Relaxed surfaces of CTh2 (R-3m)

Miller indices refer to the conventional cell with roughly a = 3.8 Å, c = 18.2 Å. A slab's termination, or an adsorbate's site, needn't be the most stable one. Unless it was free, the lattice is the bulk crystal's, which may come from another functional.

A (0001) slab (2 C and 4 Th atoms, net moment 1.1 μB), relaxed in r2SCAN+D4:
6
Lattice="3.6709 0 0 -1.8355 3.1791 0 0 0 24.8905" pbc="T T F"
Th 0 0 7.863
C 0 2.119 9.23
Th 1.835 1.06 10.761
Th 0 2.119 14.13
C 1.835 1.06 15.661
Th 0 0 17.028

A (1 0 -1 10) slab (7 C and 14 Th atoms, net moment 0.9 μB), relaxed in r2SCAN+D4:
21
Lattice="3.6709 0 0 0 12.3548 0 0 0 26.8404" pbc="T T F"
Th 0 7.151 8.026
C 1.835 5.561 8.658
Th 0 4.037 9.38
Th 1.835 9.958 9.462
C 0 8.391 10.141
Th 1.835 6.68 11.047
Th 0 0.418 11.118
C 1.835 11.129 11.668
Th 0 9.445 12.496
Th 1.835 3.146 12.704
C 0 1.448 13.42
Th 1.835 12.104 14.136
Th 0 5.805 14.344
C 1.835 4.121 15.172
Th 0 2.477 15.722
Th 1.835 8.57 15.794
C 0 6.859 16.7
Th 1.835 5.292 17.378
Th 0 11.213 17.46
C 1.835 9.689 18.182
Th 0 8.099 18.815

A (0 1 -1 11) slab (7 C and 14 Th atoms, net moment 0.3 μB), relaxed in r2SCAN+D4:
21
Lattice="3.6709 0 0 1.8355 13.2749 0 0 0 28.3238" pbc="T T F"
Th 3.671 2.298 8.07
Th 3.671 12.79 9.347
C 1.835 2.071 9.573
Th 1.835 10.068 10.877
C 1.835 12.577 11.123
Th 3.671 1.859 11.419
Th 3.671 7.236 12.391
C 3.671 9.776 12.597
Th 3.671 12.376 12.945
Th 1.835 4.458 13.942
C 1.835 7.009 14.162
Th 1.835 9.559 14.382
Th 3.671 1.641 15.379
C 3.671 4.241 15.726
Th 3.671 6.781 15.933
Th 3.671 12.158 16.904
C 1.835 1.441 17.201
Th 1.835 3.949 17.447
C 1.835 11.946 18.751
Th 3.671 1.228 18.977
Th 3.671 11.72 20.253

A (01-18) slab (6 C and 12 Th atoms, net moment 2 μB), relaxed in r2SCAN+D4:
18
Lattice="3.6709 0 0 0 10.5931 0 0 0 28.7578" pbc="T T F"
Th 0 2.912 8.065
C 1.835 2.907 9.592
Th 1.835 0.347 9.729
Th 0 2.969 11.445
C 0 0.403 11.522
Th 0 8.468 11.639
Th 1.835 0.464 13.346
C 1.835 8.471 13.368
Th 1.835 5.906 13.575
Th 0 8.48 15.183
Th 0 3.328 15.412
C 0 5.915 15.39
Th 1.835 5.918 17.119
C 1.835 3.39 17.236
Th 1.835 0.824 17.313
Th 0 3.446 19.029
C 0 0.886 19.166
Th 1.835 0.881 20.693

A (10-17) slab (5 C and 10 Th atoms, net moment 1.5 μB), relaxed in r2SCAN+D4:
15
Lattice="3.6709 0 0 -1.8355 9.7657 0 0 0 24.7295" pbc="T T F"
Th 0 9.097 7.974
C 1.835 7.427 8.346
Th 0 5.774 8.783
Th 0 1.852 9.931
C 1.835 0.15 10.27
Th 1.835 8.094 10.868
Th 1.835 4.296 11.905
C 0 2.521 12.365
Th 1.835 0.747 12.824
Th 0 6.714 13.862
C 1.835 4.893 14.46
Th 0 3.19 14.798
Th 1.835 9.034 15.946
C 0 7.381 16.384
Th 1.835 5.711 16.756

A (1 1 -2 12) slab (9 C and 18 Th atoms, net moment 2.7 μB), relaxed in r2SCAN+D4:
27
Lattice="6.3582 0 0 2.1194 9.7081 0 0 0 27.4345" pbc="T T F"
Th 6.54 3.401 8.082
Th 3.142 1.805 9.098
C 2.149 4.005 9.136
Th 4.09 5.109 9.921
C 5.275 2.874 10.076
Th 6.341 0.504 10.255
C 2.105 1.391 11.3
Th 1.048 3.759 11.381
Th 5.282 8.764 11.461
Th 4.232 2.366 12.434
C 7.407 9.662 12.489
Th 2.128 7.359 12.621
Th 1.063 0.953 13.675
C 4.239 8.311 13.717
Th 5.296 5.962 13.76
Th 6.35 9.264 14.814
C 7.428 6.961 14.946
Th 2.126 4.548 15
Th 3.196 7.858 15.973
Th 5.31 3.156 16.054
C 4.254 5.524 16.135
Th 6.375 6.411 17.18
C 1.083 4.041 17.358
Th 2.268 1.805 17.513
C 4.209 2.909 18.299
Th 3.216 5.11 18.336
Th 6.176 3.513 19.352

A (01-15) slab (5 C and 10 Th atoms, net moment 0.5 μB), relaxed in r2SCAN+D4:
15
Lattice="3.6709 0 0 1.8355 8.2715 0 0 0 28.8822" pbc="T T F"
Th 3.671 3.647 8
C 1.835 4.057 9.479
Th 1.835 1.593 10.254
Th 3.671 4.584 11.248
C 3.671 2.141 11.965
Th 1.835 7.983 12.724
Th 1.835 2.627 13.732
C 1.835 0.126 14.441
Th 3.671 5.896 15.15
Th 3.671 0.54 16.158
C 1.835 6.382 16.917
Th 1.835 3.939 17.634
Th 3.671 6.93 18.628
C 3.671 4.466 19.403
Th 1.835 4.876 20.882
